Relaxed structures: P-421c Pd4Se(001) on P63/mmc Ru(10-10)

3 cells of Pd4Se(001) on 7 of Ru(10-10), with [010] along [1-21-3]; the film is strained by +1.3% and −3.9% in the plane and +2.3% along its normal. The learned potential PET-MAD placed the film on the substrate, for up to three pairs of terminations. DFT then relaxed up to 6 Å on each side of the interface, with the rest of the substrate held and the rest of the film rigid, and the same atoms of each slab alone.

The interface (60 Pd, 70 Ru and 15 Se atoms), relaxed in r2SCAN+rVV10:
145
Lattice="2.6992 4.2669 0 -13.4958 8.5338 0 0 0 38.4" pbc="T T F"
Ru -2.698 3.196 6.652
Ru 0.001 3.196 6.652
Ru -10.796 7.463 6.652
Ru -8.096 7.463 6.652
Ru -5.397 7.463 6.652
Ru -2.698 7.463 6.652
Ru -10.796 11.73 6.652
Ru -1.348 1.063 7.314
Ru -6.746 5.33 7.314
Ru -4.047 5.33 7.314
Ru -1.348 5.33 7.314
Ru -12.144 9.597 7.314
Ru -9.445 9.597 7.314
Ru -6.746 9.597 7.314
Ru -4.05 3.199 8.838
Ru -1.35 3.199 8.838
Ru 1.349 3.199 8.838
Ru -9.448 7.466 8.838
Ru -6.749 7.466 8.838
Ru -4.05 7.466 8.838
Ru -9.448 11.732 8.838
Ru 0 1.065 9.607
Ru -8.098 5.332 9.607
Ru -5.399 5.332 9.607
Ru -2.699 5.332 9.607
Ru 0 5.332 9.607
Ru -10.797 9.598 9.607
Ru -8.098 9.598 9.607
Ru -2.7 3.2 11.192
Ru -0.001 3.2 11.192
Ru -10.797 7.466 11.192
Ru -8.098 7.466 11.192
Ru -5.399 7.466 11.192
Ru -2.7 7.466 11.192
Ru -10.797 11.733 11.192
Ru -6.748 5.329 11.946
Ru -1.346 1.067 11.957
Ru -4.05 5.335 11.953
Ru -1.35 5.336 11.95
Ru -12.144 9.596 11.951
Ru -9.448 9.594 11.956
Ru -6.749 9.599 11.951
Ru -4.038 3.209 13.533
Ru -1.347 3.207 13.539
Ru 1.352 3.196 13.529
Ru -9.455 7.452 13.537
Ru -6.748 7.459 13.505
Ru -4.048 7.468 13.534
Ru -9.454 11.719 13.537
Ru 0.014 1.065 14.307
Ru -8.094 5.322 14.29
Ru -5.404 5.335 14.308
Ru -0.007 5.343 14.274
Ru -2.677 5.354 14.31
Ru -10.809 9.574 14.302
Ru -8.101 9.58 14.307
Ru -8.077 7.44 15.747
Ru -2.688 3.213 15.823
Ru 0.011 3.21 15.804
Ru -5.405 7.48 15.804
Ru -2.681 7.498 15.841
Ru -10.787 11.715 15.789
Ru -10.821 7.413 15.856
Ru -1.362 1.066 16.538
Ru -4.025 5.386 16.506
Ru -6.756 5.316 16.617
Ru -1.317 5.371 16.599
Ru -9.518 9.503 16.565
Ru -12.108 9.587 16.623
Ru -6.717 9.587 16.606
Pd -8.53 7.33 18.226
Pd -4.309 7.354 18.198
Pd -2.383 2.554 18.445
Pd 0.037 3.962 18.362
Pd -10.868 11.431 18.369
Pd -4.564 3.92 18.464
Pd -8.301 10.53 18.534
Pd -0.072 1.251 18.803
Pd -10.944 8.824 18.984
Pd -6.272 8.803 19.133
Pd -2.069 5.409 19.196
Pd -6.425 5.896 19.164
Se -4.191 5.746 20.276
Se -8.563 8.718 20.253
Se 1.003 2.916 20.363
Pd 0.509 5.296 20.854
Pd -3.664 3.418 20.986
Pd -8.364 6.409 21.098
Pd -3.939 8.063 21.052
Pd -8.451 10.998 21.181
Pd -12.801 9.158 21.26
Pd -0.841 3.128 22.116
Pd -6.868 8.453 22.14
Pd -2.349 5.585 22.16
Pd -5.465 6.017 22.306
Pd -9.883 8.87 22.272
Pd -11.265 11.226 22.389
Se -2.939 2.227 23.067
Se -7.527 5.045 23.104
Se -11.909 7.932 23.2
Pd 0.52 1.436 24.016
Pd -3.978 4.281 24.016
Pd 0.765 4.449 24.016
Pd -8.477 7.125 24.016
Pd -3.733 7.294 24.016
Pd -8.232 10.139 24.016
Pd -1.641 2.99 25.118
Pd -1.574 5.736 25.118
Pd -6.14 5.834 25.118
Pd -6.073 8.58 25.118
Pd -10.639 8.679 25.118
Pd -10.571 11.425 25.118
Se 0.643 2.942 26.019
Se -3.856 5.787 26.019
Se -8.354 8.631 26.019
Pd -3.811 3.53 26.905
Pd 0.6 5.2 26.904
Pd -8.309 6.374 26.905
Pd -3.899 8.044 26.904
Pd -12.808 9.219 26.905
Pd -8.397 10.889 26.904
Pd -0.868 3.152 27.997
Pd -2.35 5.585 28.001
Pd -5.366 5.996 27.997
Pd -6.849 8.43 28.001
Pd -9.865 8.841 27.997
Pd -11.348 11.274 28.001
Se -2.957 2.232 28.872
Se -7.455 5.077 28.872
Se -11.954 7.921 28.872
Pd 0.544 1.389 29.899
Pd -3.955 4.234 29.899
Pd 0.736 4.5 29.902
Pd -8.453 7.079 29.899
Pd -3.763 7.344 29.902
Pd -8.261 10.189 29.902
Pd -1.585 3.008 30.772
Pd -1.634 5.724 30.773
Pd -6.083 5.852 30.772
Pd -6.132 8.569 30.773
Pd -10.582 8.697 30.772
Pd -10.631 11.413 30.773
Se 0.638 2.943 31.789
Se -3.861 5.788 31.789
Se -8.359 8.633 31.789

The strained slab of P-421c Pd4Se(001) alone (60 Pd and 15 Se atoms), relaxed in r2SCAN+rVV10:
75
Lattice="2.6992 4.2669 0 -13.4958 8.5338 0 0 0 26.88" pbc="T T F"
Pd 0.562 1.261 6.74
Pd -3.936 4.106 6.74
Pd 0.721 4.547 6.743
Pd -8.435 6.951 6.74
Pd -3.777 7.392 6.743
Pd -8.276 10.236 6.743
Pd -1.652 2.926 7.643
Pd -1.565 5.726 7.639
Pd -6.151 5.771 7.643
Pd -10.65 8.616 7.643
Pd -6.064 8.57 7.639
Pd -10.562 11.415 7.639
Se 0.641 2.903 8.471
Se -3.858 5.747 8.471
Se -8.357 8.592 8.471
Pd -3.799 3.475 9.457
Pd 0.575 5.175 9.458
Pd -8.297 6.319 9.457
Pd -3.923 8.02 9.458
Pd -12.796 9.164 9.457
Pd -8.422 10.864 9.458
Pd -0.879 3.101 10.547
Pd -2.344 5.548 10.546
Pd -5.378 5.946 10.547
Pd -6.843 8.393 10.546
Pd -9.876 8.79 10.547
Pd -11.342 11.238 10.546
Se -2.962 2.191 11.448
Se -7.46 5.035 11.448
Se -11.959 7.88 11.448
Pd 0.515 1.395 12.332
Pd -3.984 4.24 12.332
Pd 0.76 4.409 12.333
Pd -8.482 7.085 12.332
Pd -3.739 7.253 12.333
Pd -8.237 10.098 12.333
Pd -1.647 2.949 13.435
Pd -1.579 5.695 13.435
Pd -6.145 5.794 13.435
Pd -6.078 8.54 13.435
Pd -10.644 8.638 13.435
Pd -10.576 11.384 13.435
Se 0.637 2.901 14.335
Se -3.861 5.746 14.335
Se -8.36 8.591 14.335
Pd -3.816 3.489 15.221
Pd 0.595 5.159 15.22
Pd -8.315 6.334 15.221
Pd -3.904 8.004 15.22
Pd -12.813 9.178 15.221
Pd -8.402 10.848 15.22
Pd -0.873 3.111 16.313
Pd -2.356 5.544 16.317
Pd -5.372 5.956 16.313
Pd -6.854 8.389 16.317
Pd -9.87 8.8 16.313
Pd -11.353 11.234 16.317
Se -2.962 2.191 17.189
Se -7.461 5.036 17.189
Se -11.959 7.88 17.189
Pd 0.539 1.349 18.216
Pd -3.96 4.193 18.216
Pd 0.73 4.459 18.218
Pd -8.459 7.038 18.216
Pd -3.768 7.303 18.218
Pd -8.267 10.148 18.218
Pd -1.59 2.967 19.089
Pd -1.639 5.684 19.09
Pd -6.088 5.812 19.089
Pd -6.138 8.528 19.09
Pd -10.587 8.656 19.089
Pd -10.636 11.373 19.09
Se 0.632 2.903 20.106
Se -3.866 5.747 20.106
Se -8.365 8.592 20.106

The interface (60 Pd, 70 Ru and 15 Se atoms), relaxed in r2SCAN+rVV10:
145
Lattice="2.6992 4.2669 0 -13.4958 8.5338 0 0 0 38.4" pbc="T T F"
Ru -2.698 3.196 6.751
Ru 0.001 3.196 6.751
Ru -10.796 7.463 6.751
Ru -8.096 7.463 6.751
Ru -5.397 7.463 6.751
Ru -2.698 7.463 6.751
Ru -10.796 11.73 6.751
Ru -1.348 1.063 7.413
Ru -6.746 5.33 7.413
Ru -4.047 5.33 7.413
Ru -1.348 5.33 7.413
Ru -12.144 9.597 7.413
Ru -9.445 9.597 7.413
Ru -6.746 9.597 7.413
Ru -4.05 3.199 8.936
Ru -1.35 3.199 8.936
Ru 1.349 3.199 8.936
Ru -9.448 7.466 8.936
Ru -6.749 7.466 8.936
Ru -4.05 7.466 8.936
Ru -9.448 11.732 8.936
Ru 0 1.065 9.706
Ru -8.098 5.332 9.706
Ru -5.399 5.332 9.706
Ru -2.699 5.332 9.706
Ru 0 5.332 9.706
Ru -10.797 9.598 9.706
Ru -8.098 9.598 9.706
Ru -2.7 3.2 11.29
Ru -0.001 3.2 11.29
Ru -10.797 7.466 11.29
Ru -8.098 7.466 11.29
Ru -5.399 7.466 11.29
Ru -2.7 7.466 11.29
Ru -10.797 11.733 11.29
Ru -1.354 5.334 12.049
Ru -6.746 9.599 12.05
Ru -1.347 1.061 12.051
Ru -6.745 5.331 12.059
Ru -4.054 5.335 12.059
Ru -12.147 9.6 12.053
Ru -9.451 9.605 12.052
Ru -4.06 3.197 13.633
Ru -1.35 3.185 13.605
Ru 1.343 3.197 13.633
Ru -9.45 7.481 13.608
Ru -6.741 7.469 13.634
Ru -4.051 7.466 13.649
Ru -9.444 11.735 13.634
Ru 0.001 1.061 14.424
Ru -5.401 5.333 14.448
Ru -2.705 5.316 14.387
Ru -0.007 5.317 14.382
Ru -8.095 5.35 14.388
Ru -10.802 9.604 14.425
Ru -8.094 9.616 14.384
Ru -2.686 3.176 15.82
Ru -8.113 7.49 15.82
Ru 0.003 3.217 15.903
Ru -10.806 7.448 15.907
Ru -10.8 11.733 15.922
Ru -2.747 7.397 15.956
Ru -5.352 7.537 15.955
Ru -1.361 1.059 16.684
Ru -4.059 5.181 16.688
Ru -1.388 5.303 16.705
Ru -6.742 5.486 16.692
Ru -12.15 9.6 16.673
Ru -9.441 9.605 16.687
Ru -6.711 9.63 16.711
Pd -3.195 2.984 18.288
Pd 1.321 3.235 18.32
Pd -7.634 7.692 18.29
Pd -9.459 11.697 18.325
Pd -3.108 6.55 18.639
Pd -5.015 8.374 18.629
Se -0.843 2.27 18.775
Se -9.99 8.382 18.761
Se -5.404 5.334 18.873
Pd -1.282 4.672 19.358
Pd -6.822 10.257 19.391
Pd 0.092 0.493 20.148
Pd -10.938 10.157 20.135
Pd -4.41 3.707 20.438
Pd -6.42 6.954 20.434
Pd -2.174 1.947 20.898
Pd -8.676 8.699 20.889
Pd 0.43 3.314 21.134
Pd -11.278 7.334 21.136
Pd -6.886 4.513 21.341
Pd -3.962 6.151 21.351
Se -1.648 5.991 21.977
Se -6.507 8.937 21.967
Se -10.825 11.722 22.105
Pd -0.104 1.218 22.943
Pd -1.728 3.768 22.943
Pd -9.101 6.884 22.942
Pd -10.713 9.427 22.932
Pd -4.516 3.972 23.105
Pd -6.315 6.685 23.103
Pd 1.137 3.408 24.079
Pd -0.262 5.826 24.078
Pd -3.361 6.252 24.079
Pd -4.761 8.671 24.078
Pd -7.86 9.097 24.079
Pd -9.26 11.515 24.078
Se -0.915 2.486 24.985
Se -5.413 5.33 24.985
Se -9.912 8.175 24.985
Pd 0.111 0.436 25.878
Pd -4.388 3.28 25.878
Pd -1.934 4.534 25.877
Pd -8.886 6.125 25.878
Pd -6.432 7.378 25.877
Pd -10.931 10.223 25.877
Pd 0.499 3.376 26.8
Pd -3.999 6.22 26.8
Pd -8.498 9.065 26.8
Pd -2.221 1.852 27.119
Pd -6.719 4.697 27.119
Pd -11.218 7.541 27.119
Se -1.87 6.063 28.005
Se -6.369 8.907 28.005
Se -10.868 11.752 28.005
Pd 0.435 1.23 28.495
Pd -4.064 4.075 28.495
Pd -8.563 6.919 28.495
Pd -1.183 3.926 28.793
Pd -5.681 6.771 28.793
Pd -10.18 9.616 28.793
Pd -1.897 1.569 29.927
Pd -6.396 4.414 29.927
Pd -10.894 7.259 29.927
Pd 1.287 3.193 30.172
Pd -3.212 6.037 30.172
Pd -7.71 8.882 30.172
Pd -3.621 3.261 31.016
Pd -8.12 6.105 31.016
Pd -12.618 8.95 31.016
Pd -1.184 4.627 31.342
Pd -5.683 7.471 31.342
Pd -10.182 10.316 31.342
Se -0.461 2.329 31.687
Se -4.96 5.174 31.687
Se -9.458 8.018 31.687

The strained slab of P-421c Pd4Se(001) alone (60 Pd and 15 Se atoms), relaxed in r2SCAN+rVV10:
75
Lattice="2.6992 4.2669 0 -13.4958 8.5338 0 0 0 28" pbc="T T F"
Se -4.8 3.817 7.072
Se -0.641 1.649 7.604
Pd -3.007 2.2 7.722
Pd -3.336 5.826 7.813
Pd 0.768 3.69 7.902
Se -9.359 8.848 7.881
Pd -4.313 8.481 8.044
Pd -8.045 11.049 8.146
Pd -7.036 8.341 8.35
Pd -5.661 6.253 9.133
Pd -10.804 10.334 9.138
Pd -1.573 4.302 9.238
Pd -12.923 8.801 9.187
Pd -4.498 3.599 9.485
Pd -8.391 6.243 9.546
Pd -1.706 1.58 10.066
Pd -8.749 8.906 10.423
Pd 0.576 3.101 10.514
Pd -3.513 5.821 10.649
Pd -11.024 7.343 10.686
Pd -4.175 8.43 10.675
Se -1.176 6.006 11.069
Se -6.476 8.86 11.267
Se -10.669 11.737 11.27
Pd -6.067 6.517 11.967
Pd -1.713 3.769 12.135
Pd -0.072 1.13 12.273
Pd -4.536 3.876 12.282
Pd -8.867 6.768 12.335
Pd -10.799 9.514 12.261
Pd 1.116 3.397 13.336
Pd -0.283 5.815 13.335
Pd -3.382 6.241 13.336
Pd -4.782 8.66 13.335
Pd -7.881 9.086 13.336
Pd -9.28 11.505 13.335
Se -0.936 2.475 14.242
Se -5.434 5.319 14.242
Se -9.933 8.164 14.242
Pd 0.09 0.425 15.135
Pd -4.409 3.27 15.135
Pd -1.955 4.523 15.134
Pd -8.907 6.114 15.135
Pd -6.453 7.368 15.134
Pd -10.952 10.212 15.134
Pd 0.478 3.365 16.057
Pd -4.02 6.21 16.057
Pd -8.519 9.054 16.057
Pd -2.241 1.842 16.376
Pd -6.74 4.686 16.376
Pd -11.239 7.531 16.376
Se -1.891 6.052 17.262
Se -6.39 8.896 17.262
Se -10.889 11.741 17.262
Pd 0.414 1.22 17.752
Pd -4.085 4.064 17.752
Pd -8.584 6.909 17.752
Pd -1.204 3.916 18.05
Pd -5.702 6.76 18.05
Pd -10.201 9.605 18.05
Pd -1.918 1.559 19.183
Pd -6.417 4.403 19.183
Pd -10.915 7.248 19.183
Pd 1.266 3.182 19.428
Pd -3.232 6.027 19.428
Pd -7.731 8.871 19.428
Pd -3.642 3.25 20.273
Pd -8.14 6.094 20.273
Pd -12.639 8.939 20.273
Pd -1.205 4.616 20.599
Pd -5.704 7.461 20.599
Pd -10.203 10.305 20.599
Se -0.482 2.319 20.944
Se -4.981 5.163 20.944
Se -9.479 8.008 20.944

The interface (60 Pd, 70 Ru and 15 Se atoms), relaxed in r2SCAN+rVV10:
145
Lattice="2.6992 4.2669 0 -13.4958 8.5338 0 0 0 38.4" pbc="T T F"
Ru -2.698 3.196 6.946
Ru 0.001 3.196 6.946
Ru -10.796 7.463 6.946
Ru -8.096 7.463 6.946
Ru -5.397 7.463 6.946
Ru -2.698 7.463 6.946
Ru -10.796 11.73 6.946
Ru -1.348 1.063 7.608
Ru -6.746 5.33 7.608
Ru -4.047 5.33 7.608
Ru -1.348 5.33 7.608
Ru -12.144 9.597 7.608
Ru -9.445 9.597 7.608
Ru -6.746 9.597 7.608
Ru -4.05 3.199 9.132
Ru -1.35 3.199 9.132
Ru 1.349 3.199 9.132
Ru -9.448 7.466 9.132
Ru -6.749 7.466 9.132
Ru -4.05 7.466 9.132
Ru -9.448 11.732 9.132
Ru 0 1.065 9.901
Ru -8.098 5.332 9.901
Ru -5.399 5.332 9.901
Ru -2.699 5.332 9.901
Ru 0 5.332 9.901
Ru -10.797 9.598 9.901
Ru -8.098 9.598 9.901
Ru -2.7 3.2 11.486
Ru -0.001 3.2 11.486
Ru -10.797 7.466 11.486
Ru -8.098 7.466 11.486
Ru -5.399 7.466 11.486
Ru -2.7 7.466 11.486
Ru -10.797 11.733 11.486
Ru -1.349 1.063 12.248
Ru -6.749 5.335 12.25
Ru -4.052 5.334 12.245
Ru -1.348 5.33 12.246
Ru -12.148 9.6 12.248
Ru -9.448 9.603 12.248
Ru -6.749 9.6 12.248
Ru -4.051 3.187 13.828
Ru -1.349 3.19 13.826
Ru 1.353 3.192 13.821
Ru -9.453 7.477 13.809
Ru -6.743 7.473 13.833
Ru -4.048 7.466 13.827
Ru -9.447 11.735 13.813
Ru -0.002 1.052 14.6
Ru -5.388 5.342 14.59
Ru -2.703 5.327 14.566
Ru 0.009 5.32 14.595
Ru -8.097 5.356 14.595
Ru -10.797 9.609 14.606
Ru -8.098 9.615 14.609
Ru -2.684 3.181 16.113
Ru -0.037 3.163 16.076
Ru -10.796 7.485 16.094
Ru -8.135 7.486 16.088
Ru -5.346 7.508 16.093
Ru -2.724 7.467 16.12
Ru -10.768 11.741 16.098
Ru -4.052 5.225 16.819
Ru -1.359 5.278 16.821
Ru -1.375 1.024 16.91
Ru -6.708 5.393 16.865
Ru -12.127 9.623 16.898
Ru -9.441 9.64 16.867
Ru -6.751 9.588 16.905
Se -7.008 7.391 18.335
Se 1.45 3.192 18.391
Pd -1.079 3.211 18.526
Se -2.753 6.514 18.459
Pd -9.562 7.595 18.456
Pd -9.512 11.738 18.552
Pd -5.045 8.582 19.092
Pd -5.128 5.678 19.244
Pd -0.376 5.8 19.268
Pd -7.946 9.579 19.559
Pd -11.112 9.787 19.749
Pd -0.427 0.654 20.032
Pd -2.788 4.54 20.193
Pd -8.158 6.769 20.575
Pd -2.339 7.353 20.683
Se -10.736 7.591 20.776
Se -1.778 2.465 21.132
Se -6.52 4.999 21.191
Pd 0.552 3.022 21.481
Pd -6.099 8.483 21.749
Pd -10.206 11.475 21.809
Pd -4.475 6.096 21.99
Pd -9.066 8.988 22.005
Pd -0.946 5.361 22.099
Pd -0.96 0.969 22.994
Pd -2.874 3.602 23.025
Pd -10.146 6.665 23.033
Pd -11.698 9.325 22.981
Pd -7.307 6.399 23.145
Pd -5.661 3.831 23.199
Se 1.64 2.992 23.941
Se -2.859 5.836 23.941
Se -7.357 8.681 23.941
Pd -0.652 3.04 24.834
Pd -0.571 5.794 24.833
Pd -5.151 5.884 24.834
Pd -5.07 8.639 24.833
Pd -9.649 8.729 24.834
Pd -9.568 11.483 24.833
Pd -2.986 4.322 25.936
Pd 1.76 4.507 25.936
Pd -7.484 7.167 25.936
Pd -2.739 7.352 25.936
Pd -11.983 10.012 25.936
Pd -7.238 10.196 25.936
Se -1.961 2.282 26.82
Se -6.459 5.126 26.82
Se -10.958 7.971 26.82
Pd 0.112 3.193 27.713
Pd -1.336 5.639 27.714
Pd -4.387 6.037 27.713
Pd -5.834 8.484 27.714
Pd -8.885 8.882 27.713
Pd -10.333 11.329 27.714
Pd -1.145 1.003 28.799
Pd -2.78 3.565 28.8
Pd -5.644 3.848 28.799
Pd -7.279 6.409 28.8
Pd -10.142 6.692 28.799
Pd -11.777 9.254 28.8
Se 1.64 2.993 29.776
Se -2.859 5.838 29.776
Se -7.357 8.682 29.776
Pd -0.653 3.025 30.643
Pd -0.565 5.813 30.647
Pd -5.152 5.869 30.643
Pd -9.65 8.714 30.643
Pd -5.064 8.657 30.647
Pd -9.562 11.502 30.647
Pd -2.93 4.174 31.496
Pd 1.716 4.663 31.49
Pd -7.429 7.019 31.496
Pd -2.783 7.507 31.49
Pd -11.928 9.864 31.496
Pd -7.281 10.352 31.49

The strained slab of P-421c Pd4Se(001) alone (60 Pd and 15 Se atoms), relaxed in r2SCAN+rVV10:
75
Lattice="2.6992 4.2669 0 -13.4958 8.5338 0 0 0 26.88" pbc="T T F"
Se 1.633 3.019 6.798
Se -2.865 5.86 6.799
Se -7.362 8.697 6.798
Pd -0.606 3.041 7.783
Pd -0.624 5.794 7.785
Pd -5.105 5.884 7.784
Pd -5.122 8.637 7.785
Pd -9.602 8.73 7.782
Pd -9.622 11.483 7.783
Pd -2.976 4.327 8.698
Pd 1.753 4.516 8.715
Pd -7.476 7.17 8.7
Pd -2.746 7.359 8.716
Pd -11.971 10.016 8.694
Pd -7.247 10.204 8.71
Se -1.971 2.291 9.669
Se -6.47 5.134 9.669
Se -10.968 7.979 9.668
Pd 0.111 3.204 10.563
Pd -1.344 5.622 10.57
Pd -4.39 6.051 10.565
Pd -5.845 8.469 10.569
Pd -8.889 8.895 10.564
Pd -10.342 11.312 10.569
Pd -1.119 0.988 11.647
Pd -2.828 3.579 11.649
Pd -5.618 3.833 11.648
Pd -7.327 6.424 11.648
Pd -10.116 6.678 11.647
Pd -11.825 9.268 11.648
Se 1.627 2.994 12.551
Se -2.871 5.839 12.551
Se -7.37 8.684 12.551
Pd -0.665 3.042 13.444
Pd -0.584 5.796 13.444
Pd -5.163 5.887 13.444
Pd -5.082 8.641 13.444
Pd -9.662 8.732 13.444
Pd -9.581 11.486 13.444
Pd -2.998 4.325 14.546
Pd 1.747 4.509 14.546
Pd -7.497 7.17 14.546
Pd -2.752 7.354 14.546
Pd -11.995 10.014 14.546
Pd -7.25 10.199 14.546
Se -1.973 2.284 15.43
Se -6.472 5.129 15.43
Se -10.97 7.973 15.43
Pd 0.099 3.196 16.324
Pd -1.348 5.642 16.324
Pd -4.399 6.04 16.324
Pd -5.847 8.486 16.324
Pd -8.898 8.885 16.324
Pd -10.345 11.331 16.324
Pd -1.157 1.006 17.41
Pd -2.792 3.567 17.41
Pd -5.656 3.85 17.41
Pd -7.291 6.412 17.41
Pd -10.155 6.695 17.41
Pd -11.79 9.256 17.41
Se 1.627 2.996 18.387
Se -2.871 5.84 18.387
Se -7.37 8.685 18.387
Pd -0.665 3.027 19.254
Pd -0.578 5.815 19.258
Pd -5.164 5.872 19.254
Pd -9.663 8.716 19.254
Pd -5.076 8.66 19.258
Pd -9.575 11.505 19.258
Pd -2.943 4.177 20.107
Pd 1.704 4.665 20.1
Pd -7.441 7.021 20.107
Pd -2.795 7.51 20.1
Pd -11.94 9.866 20.107
Pd -7.294 10.354 20.1
